Relaxed crystal structures

BaH2 (P42/mnm), relaxed in r2SCAN:
{"group": "P4_2/mnm", "cell": {"a": 5.877, "c": 4.377}, "sites": [["Ba", "2a", 0, 0, 0], ["H", "4f", 0.3168, 0.3168, 0]]}

BaF2 (P42/mnm), relaxed in r2SCAN:
{"group": "P4_2/mnm", "cell": {"a": 5.832, "c": 4.204}, "sites": [["Ba", "2a", 0, 0, 0], ["F", "4f", 0.3131, 0.3131, 0]]}

Ba2BeH6 (I-42m), relaxed in r2SCAN:
{"group": "I-42m", "cell": {"a": 4.53, "c": 14.462}, "sites": [["Ba", "4e", 0, 0, 0.3527], ["Be", "2a", 0, 0, 0], ["H", "4d", 0, 0.5, 0.25], ["H", "8i", 0.1792, 0.1792, 0.0572]]}

Ba2BeH6 (C2), relaxed in r2SCAN:
{"group": "C2", "cell": {"a": 14.598, "b": 4.503, "c": 4.524, "beta": 96.82}, "sites": [["Ba", "4c", 0.1446, 0, 0.72], ["Be", "2a", 0, 0.6431, 0], ["H", "4c", 0.0382, 0.8529, 0.2253], ["H", "4c", 0.0738, 0.4867, 0.8935], ["H", "4c", 0.2463, 0.0062, 0.2583]]}

Ba2ZnH6 (C2), relaxed in r2SCAN:
{"group": "C2", "cell": {"a": 14.652, "b": 4.542, "c": 4.741, "beta": 101.48}, "sites": [["Ba", "4c", 0.1526, 0, 0.7055], ["Zn", "2a", 0, 0.6354, 0], ["H", "4c", 0.0245, 0.8688, 0.2672], ["H", "4c", 0.0954, 0.4707, 0.9655], ["H", "4c", 0.2454, 0.0023, 0.2659]]}

BaH2 (P4/nmm), relaxed in r2SCAN:
{"group": "P4/nmm", "origin": 2, "cell": {"a": 4.072, "c": 6.794}, "sites": [["Ba", "2c", 0.25, 0.25, 0.236], ["H", "2a", 0.75, 0.25, 0], ["H", "2c", 0.25, 0.25, 0.6451]]}

Ba2BeH6 (P3m1), relaxed in r2SCAN:
{"group": "P3m1", "cell": {"a": 4.708, "c": 7.431}, "sites": [["Ba", "1a", 0, 0, 0], ["Ba", "1b", "1/3", "2/3", 0.5158], ["Be", "1c", "2/3", "1/3", 0.2653], ["H", "3d", 0.5039, 0.4961, 0.2001], ["H", "1c", "2/3", "1/3", 0.4588], ["H", "1a", 0, 0, 0.6326], ["H", "1b", "1/3", "2/3", 0.8734]]}
